Relaxed surfaces of Ni2GeO4 (Imma)

Miller indices refer to the conventional cell with roughly a = 5.8 Å, b = 11.7 Å, c = 8.4 Å. A slab's termination, or an adsorbate's site, needn't be the most stable one. Unless it was free, the lattice is the bulk crystal's, which may come from another functional.

A (121) slab (12 Ge, 24 Ni and 48 O atoms), relaxed in r2SCAN+U:
84
Lattice="7.7636 0 0 -2.2994 9.8951 0 0 0 25.2145" pbc="T T F"
O 0.362 3.508 6.621
O 0.287 6.643 6.963
Ni 7.02 2.166 7.248
Ge 0.346 4.961 7.577
O 7.529 0.421 7.806
Ni 1.632 1.166 8.049
O 2.533 7.596 7.987
O 3.17 2.241 8.09
O 6.444 4.941 8.181
Ge 0.806 7.784 8.224
Ni 4.035 8.808 8.156
O 0.502 9.485 8.509
O 1.632 4.915 8.817
Ni 4.338 1.046 8.944
O 6.002 2.289 8.931
Ni 3.383 6.077 8.918
O 4.985 7.303 8.92
Ge 5.924 3.975 9.513
Ni 2.645 3.237 9.73
O -0.02 7.089 9.732
O 4.277 4.5 9.83
Ni 7.191 0.834 9.857
O 1.158 1.824 9.936
O 3.224 9.506 9.858
Ge -1.703 7.482 10.274
Ni 0.992 5.567 10.678
O 2.746 6.718 10.736
Ni 2.285 0.416 10.832
O 3.856 1.718 10.784
O -0.635 4.203 10.792
O -1.702 9.192 10.753
Ge 2.808 8.41 11.187
O 2.043 4.114 11.572
O 5.558 6.443 11.62
O 6.624 1.484 11.731
Ni 0.542 2.749 11.689
Ni 3.792 5.193 11.707
O 1.131 8.82 11.72
Ge 4.987 2.029 12.093
Ni 0 0.001 12.605
O 1.63 1.225 12.62
O 4.955 3.711 12.598
Ni 6.612 4.946 12.606
O 0.506 6.184 12.614
O 3.834 8.67 12.589
Ge 0.475 7.867 13.114
O 4.333 1.076 13.489
Ni 1.674 4.703 13.502
Ni 4.923 7.147 13.521
O -1.161 8.412 13.477
O -0.095 3.452 13.594
O 3.421 5.781 13.638
Ge 2.656 1.484 14.024
O 6.095 5.692 14.419
O 1.606 8.181 14.421
Ni 3.178 9.478 14.372
O 7.166 0.702 14.458
O 2.716 3.176 14.474
Ni 4.467 4.327 14.535
Ge 7.167 2.411 14.94
O 4.302 8.075 15.273
O 2.241 0.39 15.353
O 1.187 5.395 15.38
Ni -1.723 9.059 15.353
O 5.485 2.809 15.484
Ni 2.815 6.667 15.476
Ge -0.459 5.919 15.694
O 0.477 2.591 16.297
Ni 2.078 3.818 16.293
O -0.529 7.608 16.267
Ni 1.136 8.853 16.265
O 3.826 4.988 16.389
O 4.964 0.417 16.72
Ge 4.657 2.119 16.994
O -0.984 4.969 17.035
Ni 1.428 1.085 17.061
O 2.293 7.655 17.126
O 2.929 2.302 17.221
Ni 3.837 8.729 17.165
O -2.059 9.474 17.394
Ge 5.11 4.952 17.632
Ni -1.525 7.734 17.955
O 5.168 3.272 18.25
O 5.088 6.417 18.573

A (141) slab (20 Ge, 40 Ni and 80 O atoms), relaxed in r2SCAN+U:
140
Lattice="10.1588 0 0 -1.5649 11.1948 0 0 0 26.4136" pbc="T T F"
Ni 2.776 5.309 7.325
O 4.337 6.34 7.543
O -0.82 6.412 7.462
O 5.259 9.003 7.476
O 2.588 0.83 7.598
O 7.531 0.852 7.564
O 8.373 3.593 7.583
O 3.595 3.665 7.758
O 0.256 9.167 7.754
Ge 7.912 7.013 8.128
Ni 6.515 10.326 8.108
Ge 1.051 1.195 8.234
Ni -0.285 4.547 8.172
Ni 0.843 7.442 8.234
Ni 1.782 10.203 8.247
Ni 4.25 1.84 8.282
Ni 5.22 4.692 8.334
Ge 4.303 7.917 8.355
Ge 7.639 2.305 8.46
O 1.44 5.493 8.639
O 10.071 0.018 8.738
O 0.834 2.829 8.78
O 5.929 2.874 8.833
O 2.64 8.379 8.752
O 7.644 8.563 8.776
O 4.945 0.057 8.872
O 6.936 5.758 8.928
Ni -0.742 9.451 9.424
Ni 2.537 3.836 9.482
O 5.012 7.575 10.033
O 5.966 10.459 10.045
O 3.364 2.07 10.148
O 8.455 2.071 10.099
O 4.243 4.859 10.127
O 9.337 4.881 10.12
O 0.942 10.48 10.116
O 0.217 7.717 10.166
Ge 4.329 11.066 10.304
Ge 7.688 5.33 10.547
Ni 9.231 0.26 10.698
Ni -0.04 3.07 10.691
Ni 5.102 3.075 10.71
Ni 0.877 5.896 10.695
Ni 6.681 8.637 10.657
Ni 1.897 8.733 10.717
Ge 2.494 0.793 11.005
Ge 4.246 6.346 11.08
O 8.357 9.594 11.234
O 0.83 1.305 11.286
O 5.89 1.307 11.337
O 1.682 4.09 11.328
O 6.769 4.091 11.35
O 2.586 6.882 11.343
O 7.661 6.898 11.341
O 3.585 9.775 11.367
Ni -0.785 7.942 11.918
Ni 7.614 2.272 11.976
O 3.25 0.451 12.596
O 8.618 0.618 12.637
O 4.247 3.33 12.573
O 9.333 3.335 12.562
O 0.056 6.117 12.61
O 5.138 6.134 12.586
O 0.94 8.909 12.591
O 5.997 8.905 12.593
Ge 2.61 3.921 12.823
Ge 4.351 9.422 12.957
Ni 7.718 9.961 13.144
Ni 4.973 1.469 13.188
Ni 0.106 1.608 13.232
Ni 1.757 7.137 13.208
Ni 6.836 7.136 13.209
Ni 5.955 4.315 13.271
Ge 9.321 4.852 13.458
Ge 0.904 10.353 13.593
O 6.62 2.462 13.78
O 1.83 2.628 13.819
O 2.574 5.366 13.825
O 7.675 5.368 13.825
O 8.534 8.139 13.829
O 3.458 8.156 13.805
O -0.733 10.943 13.844
O 4.339 10.937 13.856
Ni 7.623 0.809 14.439
Ni 4.298 6.333 14.495
O -0.071 4.499 15.048
O 4.248 1.771 15.133
O 9.348 1.773 15.081
O 0.928 7.392 15.072
O 6.011 7.374 15.076
O 1.831 10.185 15.088
O 6.904 10.183 15.066
O 5.316 4.681 15.182
Ge -0.732 7.928 15.334
Ge 2.585 2.284 15.41
Ni 5.118 0.005 15.728
Ni 10.135 0.004 15.707
Ni 6.005 2.82 15.716
Ni 1.615 5.541 15.699
Ni 2.636 8.38 15.72
Ni 6.992 5.635 15.764
Ge 5.983 8.943 15.867
Ge 9.345 3.21 16.112
O 3.296 6.556 16.25
O 1.714 1.009 16.27
O 6.781 1.008 16.319
O 2.571 3.792 16.297
O -0.732 9.416 16.288
O 4.335 9.39 16.299
O 7.708 3.815 16.375
O 8.661 6.7 16.382
Ni 0.973 10.436 16.933
Ni 4.252 4.824 16.989
O 0.135 3.025 17.545
O 6.734 8.513 17.487
O 4.245 0.246 17.643
O 9.312 0.209 17.582
O 6.031 5.708 17.648
O 5.167 3.064 17.678
O 0.876 5.894 17.66
O 2.073 8.781 17.767
Ge 7.601 0.777 17.955
Ni 0.832 1.245 18.137
Ge -0.784 6.361 18.061
Ni 8.445 9.58 18.08
Ge 4.03 1.885 18.18
Ni 1.736 4.071 18.167
Ni 2.671 6.838 18.181
Ni 7.163 3.951 18.314
Ge 5.753 7.26 18.283
Ni 3.803 9.729 18.255
O 3.26 5.113 18.663
O -0.089 10.607 18.658
O 2.495 2.251 18.82
O 5.307 10.68 18.831
O 7.706 2.227 18.857
O 8.417 5.277 18.94
O -0.807 7.941 18.866
O 4.338 7.865 18.968
Ni 0.753 8.977 19.101

A (123) slab (20 Ge, 40 Ni and 80 O atoms), relaxed in r2SCAN+U:
140
Lattice="7.7636 0 0 -3.2299 15.8851 0 0 0 25.528" pbc="T T F"
O -0.084 7.367 6.593
O 0.504 10.599 6.982
O 1.699 14.495 7.008
Ge 0.094 8.896 7.329
Ni 1.234 12.65 7.292
O 2.17 5.617 7.463
O 4.55 13.827 7.606
Ni -2.714 15.687 7.733
O 1.077 1.784 7.806
Ni 1.512 3.716 7.787
O 3.981 1.188 8.154
O 4.895 4.94 8.154
Ge 3.636 6.106 8.18
O -1.496 9.291 8.183
Ni -0.981 11.2 8.232
O -0.426 13.059 8.2
Ni 0.364 6.342 8.325
Ge 1.774 15.64 8.274
Ni 4.443 3.033 8.371
O -0.156 4.297 8.503
O 6.633 0.379 8.699
O 1.011 8.238 8.786
O 2.433 12.163 8.81
Ni 7.266 2.348 8.857
Ge 4.084 12.949 8.99
O 3.884 7.521 9.142
Ni 4.535 9.538 9.191
O 5.072 11.503 9.284
Ni 2.326 1.471 9.385
O 2.787 3.495 9.354
O -1.56 15.448 9.355
Ge -0.502 14.048 9.621
Ni 6.182 4.781 9.814
O 1.136 14.77 9.78
O 0.093 10.745 9.925
O 5.57 2.764 9.954
O -1.009 6.686 9.986
Ni -0.553 8.714 9.97
Ge 1.747 11.248 10.214
O 1.746 5.949 10.406
Ni 2.219 7.957 10.367
O 2.864 9.892 10.382
Ni 7.762 0 10.482
O 0.58 1.959 10.529
O 3.975 13.931 10.469
Ge 2.811 4.617 10.753
O 5.478 9.187 10.895
O 4.462 5.165 11.037
Ni 5.061 7.188 10.979
Ni -1.613 11.153 11.057
O -1.007 13.163 11.061
O 3.425 1.21 11.177
Ge 5.093 1.848 11.396
Ni 2.243 14.375 11.485
O 6.141 0.464 11.628
O -0.525 4.41 11.628
Ni 0.128 6.377 11.638
O 0.64 8.38 11.617
O 1.756 12.355 11.592
Ge 0.483 2.999 11.947
O 2.161 3.663 12.123
O 3.373 7.614 12.115
Ni 3.963 9.633 12.145
Ni -2.712 13.563 12.211
O -2.109 15.58 12.197
O 4.632 11.562 12.348
Ge 2.753 0.24 12.555
O 6.151 6.836 12.728
O 5.029 2.904 12.803
Ni 5.59 4.87 12.765
O -0.465 10.836 12.768
Ni 0.093 12.813 12.763
O 0.65 14.789 12.757
Ge 0.664 9.501 12.97
O 3.318 14.064 13.177
O 2.296 10.047 13.329
Ni 2.901 12.065 13.314
Ni 7.22 0.109 13.381
O 0.044 2.127 13.41
O 1.258 6.078 13.402
Ge 2.936 6.743 13.578
O 2.776 1.361 13.908
Ni 3.286 3.365 13.891
O 3.941 5.332 13.902
O 5.04 9.276 13.9
O -1.571 13.27 13.932
Ni -2.058 11.249 14.042
Ge 6.088 7.893 14.134
O -0.007 8.531 14.349
Ni 6.124 2.554 14.548
O 6.72 4.576 14.491
O 1.193 12.464 14.464
Ni 1.801 14.475 14.468
O 5.703 0.551 14.637
Ge 0.607 5.124 14.772
O 2.84 7.784 14.997
Ni 3.417 9.741 15.042
O 1.67 3.79 15.122
O 3.976 11.695 15.058
O -2.678 15.732 15.143
Ni 1.197 1.78 15.156
Ge -1.559 14.377 15.311
O 4.43 3.054 15.541
Ni 3.971 1.03 15.553
O 5.613 6.976 15.577
O 0.092 14.882 15.601
Ni 4.999 4.962 15.714
O -0.949 10.857 15.745
Ge 0.689 11.578 15.904
Ni 1.093 8.273 16.14
O 0.636 6.247 16.171
O 1.748 10.18 16.172
O 2.88 14.123 16.244
Ni 6.649 0.201 16.34
O 7.298 2.217 16.385
Ge 3.867 12.676 16.538
O 2.405 1.507 16.74
Ni 3.912 7.393 16.674
O -2.246 13.463 16.715
O 4.546 9.364 16.827
O 3.575 5.445 17.031
Ni 3.055 3.399 17.202
Ni -1.016 6.71 17.155
O 4.912 0.45 17.341
Ge -0.217 3.634 17.345
Ge -1.588 9.988 17.251
O 0.613 12.566 17.326
Ni 1.168 14.425 17.293
O 6.291 4.802 17.37
O -0.562 8.557 17.37
Ni 1.903 6.021 17.741
O 2.337 7.955 17.722
Ni 2.899 9.94 17.797
O 3.402 11.8 17.923
O 1.247 4.123 18.065
Ge 3.324 0.844 18.195
Ni -1.047 12.977 18.234
O -1.514 11.132 18.518
O -0.317 15.027 18.542
O 3.503 2.373 18.934

A (120) slab (20 Ge, 40 Ni and 80 O atoms, net moment 4 μB), relaxed in r2SCAN+U:
140
Lattice="8.3338 0 0 0 16.5194 0 0 0 24.1893" pbc="T T F"
Ge 5.604 5.838 7.164
Ge 2.73 14.098 7.164
O 6.249 7.546 7.706
O 2.085 15.805 7.706
O 4.179 2.123 7.9
O 6.402 4.361 7.898
O 4.155 10.383 7.9
O 1.932 12.621 7.898
O 6.022 0.072 8.039
O 8.151 2.396 7.993
O 1.988 4.179 7.997
O 0.145 6.128 8.04
O 4.076 6.248 7.981
Ni 2.087 6.281 8.048
O 2.312 8.331 8.039
O 0.182 10.655 7.993
O 6.346 12.439 7.997
O 8.189 14.388 8.04
O 4.258 14.508 7.981
Ni 6.247 14.541 8.048
Ni 4.065 0.112 8.061
Ni 6.215 2.073 8.055
Ni 0.036 4.208 8.073
Ni 4.269 8.372 8.061
Ni 2.119 10.333 8.055
Ni 8.298 12.467 8.073
Ge 3.164 3.182 8.854
Ge 5.17 11.441 8.854
Ge 7.393 7.123 9.023
Ge 0.941 15.383 9.023
Ni 0.128 2.103 9.94
Ni 8.206 10.363 9.94
O 0.053 0.034 9.975
Ni 6.248 0.064 10.031
O 2.232 2.047 9.952
O 4.148 4.164 9.976
Ni 2.086 8.323 10.031
O 8.28 8.294 9.975
O 6.102 10.306 9.952
O 4.186 12.423 9.976
O 6.423 2.101 10.062
Ni 6.234 4.124 10.062
O 8.313 4.185 10.076
O 2.106 6.223 10.091
Ni 4.17 6.206 10.053
O 6.272 6.188 10.065
O 4.19 8.246 10.075
O 1.911 10.361 10.062
O 0.021 12.445 10.076
Ni 2.1 12.384 10.062
O 2.062 14.447 10.065
Ni 4.163 14.466 10.053
O 6.228 14.483 10.091
O 4.144 16.506 10.075
Ge 0.989 5.252 11.044
Ge 7.345 13.512 11.044
Ge 3.143 1.004 11.109
Ge 5.191 9.264 11.109
Ni 0.003 0 12.094
O 2.057 0.011 12.08
O 0.02 2.028 12.069
O 4.145 2.067 12.094
Ni 6.255 2.096 12.072
O 1.931 4.131 12.095
Ni 4.006 4.129 12.096
O 6.017 4.13 12.094
O 0.016 6.232 12.129
O 4.143 6.19 12.096
Ni 6.25 6.166 12.118
O 2.053 8.247 12.112
O 6.277 8.27 12.08
Ni 8.331 8.259 12.094
O 4.189 10.327 12.094
O 8.314 10.288 12.069
Ni 2.079 10.356 12.072
O 2.317 12.39 12.094
Ni 4.328 12.388 12.096
O 6.403 12.391 12.095
Ni 2.084 14.426 12.118
O 4.191 14.45 12.096
O 8.318 14.491 12.129
O 6.281 16.507 12.112
Ge 3.138 7.251 13.082
Ge 5.195 15.511 13.082
Ge 0.993 3.01 13.151
Ge 7.341 11.27 13.151
O 4.197 0.012 14.114
O 2.114 2.039 14.099
Ni 4.182 2.054 14.135
O 6.278 2.071 14.127
Ni 6.237 4.14 14.125
O 8.317 4.079 14.12
O 6.428 6.161 14.13
O 4.137 8.272 14.114
O 2.055 10.33 14.127
Ni 4.151 10.314 14.135
O 6.22 10.299 14.099
O 0.017 12.339 14.12
Ni 2.097 12.399 14.125
O 1.905 14.42 14.13
O 4.157 4.096 14.211
O 2.232 6.207 14.241
O 0.046 8.221 14.213
Ni 6.24 8.202 14.16
O 4.177 12.355 14.211
O 6.102 14.467 14.241
Ni 2.094 16.462 14.16
O 8.288 16.481 14.213
Ni 0.13 6.157 14.25
Ni 8.204 14.417 14.25
Ge 7.406 1.135 15.163
Ge 0.928 9.395 15.163
Ge 3.172 5.071 15.339
Ge 5.162 13.331 15.339
Ni 2.095 1.982 16.148
O 0.154 2.125 16.149
Ni 0.037 4.048 16.123
Ni 6.221 6.202 16.134
Ni 4.067 8.143 16.128
Ni 6.239 10.241 16.148
O 8.18 10.384 16.149
Ni 8.297 12.307 16.123
Ni 2.113 14.462 16.134
Ni 4.267 16.403 16.128
O 4.079 1.99 16.242
O 2.006 4.069 16.194
O 8.142 5.875 16.201
O 6.021 8.204 16.153
O 4.255 10.25 16.242
O 6.328 12.329 16.194
O 0.191 14.135 16.201
O 2.313 16.464 16.153
O 6.395 3.894 16.278
O 4.18 6.136 16.29
O 1.939 12.153 16.278
O 4.154 14.396 16.29
O 6.263 0.708 16.483
O 2.071 8.968 16.483
Ge 5.623 2.414 17.005
Ge 2.71 10.674 17.005

A (150) slab (20 Ge, 40 Ni and 80 O atoms, net moment 2 μB), relaxed in r2SCAN+U with the first 59 atoms held:
140
Lattice="8.3338 0 0 -4.1669 15.6654 0 0 0 27.0152" pbc="T T F"
O -2.074 12.978 11.316
Ni 0 12.972 11.331
O 2.073 12.967 11.345
Ge 0.988 9.76 11.526
O 0.004 1.885 11.616
O 4.163 1.895 11.621
Ni 6.25 1.911 11.566
Ni 0.151 6.486 11.876
O 2.243 6.486 11.874
O 6.461 6.486 11.875
O 0.003 11.087 12.134
O 4.164 11.076 12.13
Ge 0.988 3.213 12.222
Ni -2.083 11.062 12.18
Ni 0 0 12.42
O 2.074 0.006 12.404
O 2.094 15.66 12.433
Ge 3.179 12.453 12.615
O 0.004 4.588 12.709
O 4.163 4.578 12.705
Ni 6.25 4.604 12.655
O -2.294 9.179 12.963
O 1.924 9.179 12.963
Ni 4.016 9.179 12.965
O 0.003 13.769 13.219
O 4.164 13.78 13.223
Ge 3.178 5.906 13.311
Ni -2.083 13.755 13.269
O 2.093 2.699 13.493
Ni 4.167 2.693 13.509
O 6.24 2.687 13.522
Ni 6.25 7.297 13.743
Ge 0.988 15.146 13.704
O 0.004 7.271 13.794
O 4.163 7.281 13.798
O -1.873 11.872 14.052
Ni 0.151 11.872 14.053
O 2.243 11.872 14.052
O -0.003 0.797 14.308
O 4.17 0.807 14.312
Ni 2.083 0.783 14.358
Ge 0.988 8.599 14.399
Ni 0 5.385 14.597
O 2.074 5.392 14.582
O 6.26 5.38 14.611
Ge 7.346 2.174 14.792
Ni -2.083 9.99 14.832
O 0.004 9.974 14.887
O 4.163 9.964 14.882
O -2.294 14.565 15.141
O 1.924 14.565 15.14
Ni 4.016 14.565 15.142
O -0.003 3.5 15.401
Ni 2.083 3.476 15.446
O 4.17 3.49 15.396
Ge 3.178 11.292 15.488
O -2.094 8.073 15.699
O 2.093 8.085 15.67
Ni 4.167 8.078 15.686
O 2.395 2.207 6.948
Ni 3.05 3.898 7.445
O 4.233 0.073 7.697
O 1.806 5.024 8.088
Ni 1.91 15.631 8.063
Ge 3.276 1.422 8.189
O -0.481 9.261 8.272
O -2.148 13.969 8.606
O 4.274 2.894 8.703
Ni -0.222 13.947 8.706
O 1.831 13.915 8.719
O -0.162 3.022 8.905
Ge -1.178 10.75 8.857
Ni 6.245 2.903 9.02
Ni 0.365 7.851 9.139
O 2.213 7.56 9.176
Ge 0.794 4.433 9.328
O 0.028 12.029 9.408
Ni 2.075 12.118 9.495
O 4.081 12.148 9.501
O 6.551 1.041 9.587
O 2.29 1.083 9.68
Ni 0.228 1.161 9.731
O -0.187 5.825 9.849
O 4.273 5.686 9.949
Ge -3.135 13.458 9.912
Ni 6.183 5.657 10.146
O -2.19 10.217 10.293
O 2.106 10.28 10.311
Ni 4.116 10.319 10.281
Ge 3.242 7.048 10.405
Ni 2.146 14.813 10.534
O 4.211 14.901 10.472
O 0.056 14.871 10.556
O 1.835 3.828 10.741
Ni 3.962 3.817 10.709
O 6.003 3.766 10.773
O 4.255 8.383 11.008
Ge 3.188 0.494 11.139
Ni -2.043 8.41 11.146
O -0.001 8.373 11.051
Ni -2.075 12.679 15.84
Ge 5.167 4.861 15.894
O -0.055 12.625 16.035
O 4.198 12.649 16.028
O 2.31 1.609 16.187
O 6.488 1.557 16.243
Ni 4.367 1.566 16.337
O -0.032 6.169 16.542
Ni 2.048 6.213 16.495
O 4.15 6.191 16.454
Ge 0.904 14.033 16.613
Ni 0.113 10.711 16.747
O 2.125 10.744 16.755
O -1.983 10.834 16.79
Ni -2.096 15.445 16.886
O -0.183 15.33 17.006
Ge -1.016 7.588 17.096
O 4.264 15.268 17.233
Ni -0.233 4.215 17.305
O 6.081 4.266 17.295
O 1.789 4.365 17.374
O 0.11 8.905 17.522
Ni 2.082 8.835 17.562
O 4.182 8.996 17.684
Ge 7.446 1.064 17.776
Ge 5.022 10.491 17.866
Ni 3.792 13.367 17.893
O 1.947 13.589 17.87
O 0.221 2.381 18.041
Ni 2.116 2.496 17.959
O 4.002 2.472 18.126
O 2.445 7.044 18.335
Ni 4.487 6.908 18.351
O 6.363 7.176 18.453
Ge 5.148 3.617 18.792
O 4.551 11.804 18.807
O 6.298 0.806 19.002
Ni 2.41 5.272 18.953
O 4.248 5.07 19.287
O 6.39 3.003 19.779

A (013) slab (16 Ge, 32 Ni and 64 O atoms, net moment 1.8 μB), relaxed in r2SCAN+U with the first 46 atoms held:
112
Lattice="5.8094 0 0 2.9047 18.1005 0 0 0 24.6379" pbc="T T F"
Ni 2.905 3.783 10.361
O 1.458 5.26 10.559
O 4.351 5.26 10.559
Ni 4.357 14.33 10.56
Ni 7.262 14.33 10.56
O 5.809 15.771 10.685
Ge 5.809 2.08 10.818
Ni 2.905 6.674 10.89
Ge 5.809 11.265 10.96
O 2.905 15.675 11.094
O 1.458 8.087 11.221
O 4.351 8.087 11.221
Ni 4.357 17.113 11.218
Ni 7.262 17.113 11.218
Ni 2.905 9.566 11.419
Ge 5.809 5.096 11.532
O 2.905 0.497 11.559
O 5.809 0.492 11.579
O 4.351 10.976 11.903
O 7.267 10.976 11.903
O 5.809 3.373 12.085
Ni 2.905 12.388 12.241
O 2.905 3.299 12.397
O 4.351 13.799 12.578
O 7.267 13.799 12.578
O 2.905 6.18 12.904
O 5.809 6.176 12.923
Ge 2.905 1.576 12.95
Ni 2.905 15.21 13.064
Ni 1.452 7.657 13.263
Ni 4.357 7.657 13.263
O 4.351 16.688 13.263
O 7.267 16.688 13.263
O 2.905 9.098 13.388
Ge 5.809 13.508 13.522
Ni 0 0.001 13.593
Ge 2.905 4.592 13.663
O 5.809 9.002 13.797
O 1.447 1.414 13.924
O 4.363 1.414 13.924
Ni 4.357 10.44 13.922
Ni 7.262 10.44 13.922
Ni 5.809 2.893 14.122
Ge 5.809 16.523 14.235
O 2.905 11.925 14.262
O 5.809 11.92 14.282
O 2.929 16.719 6.999
O 7.232 9.047 7.242
O 4.403 9.058 7.231
Ge 2.918 15.002 7.512
O 5.87 1.561 7.602
O 2.824 1.785 7.671
Ni 5.819 10.282 7.711
Ni 4.387 2.916 7.92
O 4.433 11.828 7.924
O 7.199 11.826 7.923
Ni 1.433 2.941 7.96
O 5.839 4.315 7.971
Ge 2.917 8.768 8.055
Ge 2.944 18.003 8.21
O 2.819 4.272 8.34
Ni 5.817 13.205 8.257
O 4.446 14.775 8.46
O 7.196 14.777 8.455
Ni 1.406 5.742 8.569
Ni 4.428 5.723 8.579
O 2.926 7.088 8.791
Ge 2.911 11.702 8.81
Ni 5.826 16.242 8.766
O 5.809 7.08 8.94
O 4.392 17.66 9.201
O 7.269 17.683 9.173
O 2.912 10.013 9.443
Ni 2.914 0.994 9.479
O 5.812 9.96 9.73
O 1.469 2.401 9.931
O 4.348 2.406 9.919
Ge 5.809 8.229 10.235
O 2.906 12.864 10.203
O 5.811 12.883 10.257
O 1.451 4.247 14.582
O 4.358 4.247 14.582
O 5.81 14.822 14.806
Ni 5.809 5.685 15.008
O 2.905 14.761 15.142
O 1.442 7.118 15.3
O 4.368 7.118 15.3
O 5.81 17.668 15.604
Ni 5.809 8.52 15.706
Ge 2.905 12.993 15.686
O 2.905 17.677 15.745
Ni 1.488 1.104 15.913
Ni 4.322 1.104 15.913
O 4.42 10.007 16.026
O 7.199 10.007 16.026
O 5.81 2.383 16.153
Ni 5.809 11.495 16.245
Ge 2.905 6.804 16.277
Ge 2.905 16.032 16.414
O 2.905 2.279 16.606
Ni 1.471 3.845 16.589
Ni 4.338 3.845 16.589
O 4.399 12.886 16.613
O 7.22 12.886 16.613
Ni 5.809 14.295 16.76
O 5.809 5.015 16.854
O 2.905 5.178 16.936
Ge 2.905 9.78 16.997
O 4.375 15.752 17.356
O 7.244 15.752 17.357
Ni 5.81 16.96 17.357
O 2.905 8.076 17.508

A (001) slab (12 Ge, 24 Ni and 48 O atoms), relaxed in r2SCAN+U with the first 38 atoms held:
84
Lattice="5.8094 0 0 0 11.7429 0 0 0 26.5311" pbc="T T F"
O 0 2.935 11.207
O 2.905 8.807 11.157
O 0 0.016 11.377
O 2.905 0.016 11.357
O 0 5.856 11.377
O 2.905 5.856 11.358
Ni 1.452 7.375 11.367
Ni 4.357 7.375 11.367
Ni 1.452 10.236 11.367
Ni 4.357 10.236 11.367
O 2.905 2.935 11.527
O 0 8.807 11.578
Ge 2.905 1.386 12.463
Ge 2.905 4.484 12.462
Ni 0 2.937 13.3
O 1.447 1.452 13.448
O 4.363 1.452 13.448
O 1.447 4.421 13.447
O 4.363 4.421 13.447
Ni 0 0.001 13.451
Ni 0 5.873 13.451
O 1.447 7.324 13.454
O 4.363 7.324 13.454
O 1.447 10.292 13.455
O 4.363 10.292 13.455
Ni 0 8.809 13.601
Ge 2.905 7.257 14.439
Ge 2.905 10.356 14.439
O 0 2.936 15.324
O 2.905 8.807 15.374
Ni 1.452 1.504 15.534
Ni 4.357 1.504 15.534
Ni 1.452 4.364 15.534
Ni 4.357 4.364 15.534
O 0 5.887 15.524
O 2.905 5.887 15.544
O 0 11.727 15.524
O 2.905 11.727 15.544
O 0 2.936 7.009
O 0 0.081 7.243
O 0 5.789 7.248
O 2.905 0.333 7.287
Ni 1.413 1.495 7.3
Ni 4.396 1.495 7.3
Ni 1.413 4.377 7.305
Ni 4.396 4.377 7.305
O 2.905 5.553 7.298
O 0 8.806 7.313
O 2.905 2.939 7.37
Ge 0 7.279 8.222
Ge 0 10.336 8.221
Ni 2.905 0.003 9.239
Ni 2.905 5.867 9.231
O 1.468 7.328 9.237
O 4.341 7.328 9.237
Ni 2.905 8.809 9.172
O 1.466 10.284 9.237
O 4.343 10.284 9.237
O 1.459 1.483 9.324
O 4.35 1.483 9.324
O 1.461 4.387 9.328
O 4.349 4.387 9.328
Ni 2.905 2.934 9.454
Ge 0 1.387 10.291
Ge 0 4.482 10.294
O 2.905 2.935 15.712
O 0 8.807 15.691
Ge 0 7.268 16.663
Ge 0 10.344 16.662
Ni 2.905 8.804 17.398
Ni 2.905 5.952 17.54
Ni 2.905 11.655 17.54
O 1.501 1.441 17.643
O 4.308 1.441 17.643
O 1.489 7.344 17.595
O 4.321 7.344 17.595
O 1.488 10.269 17.595
O 4.322 10.269 17.595
Ni 2.905 2.943 17.694
O 1.513 4.422 17.655
O 4.297 4.422 17.655
Ge 0 1.425 18.643
Ge 0 4.499 18.653
O 0 2.953 19.566
